Relaxed surfaces of Y3TlN (Pm-3m)

Miller indices refer to the conventional cell with roughly a = 4.8 Å. A slab's termination, or an adsorbate's site, needn't be the most stable one. Unless it was free, the lattice is the bulk crystal's, which may come from another functional.

A (100) slab (3 N, 3 Tl and 9 Y atoms), relaxed in r2SCAN with the first 5 atoms held:
15
Lattice="4.8051 0 0 0 4.8051 0 0 0 27.3128" pbc="T T F"
Tl 0 0 12.455
Y 2.403 2.403 12.455
Y 2.403 0 14.858
Y 0 2.403 14.858
N 2.403 2.403 14.858
Y 2.403 2.403 7.638
Tl 0 0 7.866
Y 2.403 0 10.025
Y 0 2.403 10.025
N 2.403 2.403 10.003
Tl 0 0 17.286
Y 2.403 2.403 17.276
N 2.403 2.403 19.601
Y 2.403 0 19.78
Y 0 2.403 19.78

A (110) slab (5 N, 5 Tl and 15 Y atoms), relaxed in r2SCAN:
25
Lattice="4.8051 0 0 0 6.7955 0 0 0 32.2887" pbc="T T F"
Y 2.403 1.884 7.923
Y 0 6.642 9.193
N 2.403 0.158 9.331
Tl 0 3.283 9.466
Y 2.403 4.962 10.846
Y 2.403 1.58 11.181
N 2.403 3.414 12.738
Tl 0 6.777 12.738
Y 0 3.433 12.758
Y 2.403 5.156 14.399
Y 2.403 1.752 14.483
Y 0 0.015 16.144
N 2.403 0.013 16.144
Tl 0 3.433 16.144
Y 2.403 1.752 17.805
Y 2.403 5.156 17.89
Y 0 3.433 19.53
N 2.403 3.414 19.551
Tl 0 6.777 19.551
Y 2.403 1.58 21.108
Y 2.403 4.962 21.442
Tl 0 3.283 22.823
N 2.403 0.158 22.958
Y 0 6.642 23.095
Y 2.403 1.884 24.366

A (211) slab (6 N, 6 Tl and 18 Y atoms), relaxed in r2SCAN:
30
Lattice="6.7955 0 0 0 8.3227 0 0 0 27.0701" pbc="T T F"
Y 5.494 8.165 7.719
Tl 6.687 2.641 8.737
Y 3.213 2.65 8.683
N 6.702 6.894 8.844
Y 1.813 5.708 9.224
Y 5.207 5.329 9.563
N 3.313 4.107 10.472
Tl 3.48 8.275 10.564
Y 0.111 8.29 10.651
Y 1.506 2.939 11.535
Y 4.943 2.645 11.65
Y 3.337 5.581 12.44
N 6.793 1.403 12.606
Tl 6.729 5.526 12.573
Y 1.833 0.119 13.479
Y 5.231 8.204 13.591
Tl 3.331 2.797 14.497
N 3.396 6.92 14.464
Y 6.735 2.741 14.63
Y 1.545 5.678 15.421
Y 4.904 5.383 15.535
Y 3.509 0.033 16.419
Tl 0.082 0.048 16.507
N 6.711 4.215 16.598
Y 1.809 2.993 17.507
Y 5.211 2.615 17.846
N 3.304 1.429 18.226
Tl 3.289 5.682 18.333
Y 6.61 5.672 18.387
Y 2.097 0.157 19.351

A (310) slab (7 N, 7 Tl and 21 Y atoms), relaxed in r2SCAN with the first 15 atoms held:
35
Lattice="4.8051 0 0 0 15.1951 0 0 0 26.6963" pbc="T T F"
Tl 0 1.52 11.449
Y 0 9.117 11.449
N 2.403 9.117 11.449
Y 2.403 6.838 12.209
Y 2.403 14.435 12.209
Y 0 4.559 12.968
N 2.403 4.559 12.968
Tl 0 12.156 12.968
Y 2.403 2.279 13.728
Y 2.403 9.877 13.728
Y 0 0 14.488
N 2.403 0 14.488
Tl 0 7.598 14.488
Y 2.403 5.318 15.248
Y 2.403 12.916 15.248
Y 2.403 12.611 7.752
Tl 0 10.687 8.624
Y 2.403 0.615 9.092
Y 2.403 8.352 9.166
Y 0 13.647 9.947
N 2.403 13.677 9.881
Tl 0 6.171 10.106
Y 2.403 3.972 10.618
Y 2.403 11.397 10.783
N 2.403 10.568 15.905
Tl 0 3.088 15.974
Y 0 10.732 16.246
Y 2.403 0.726 16.837
Y 2.403 8.42 16.861
Tl 0 13.825 17.306
N 2.403 6.119 17.409
Y 0 6.165 17.576
Y 2.403 3.867 18.406
N 2.403 1.722 18.859
Y 0 1.447 19.065
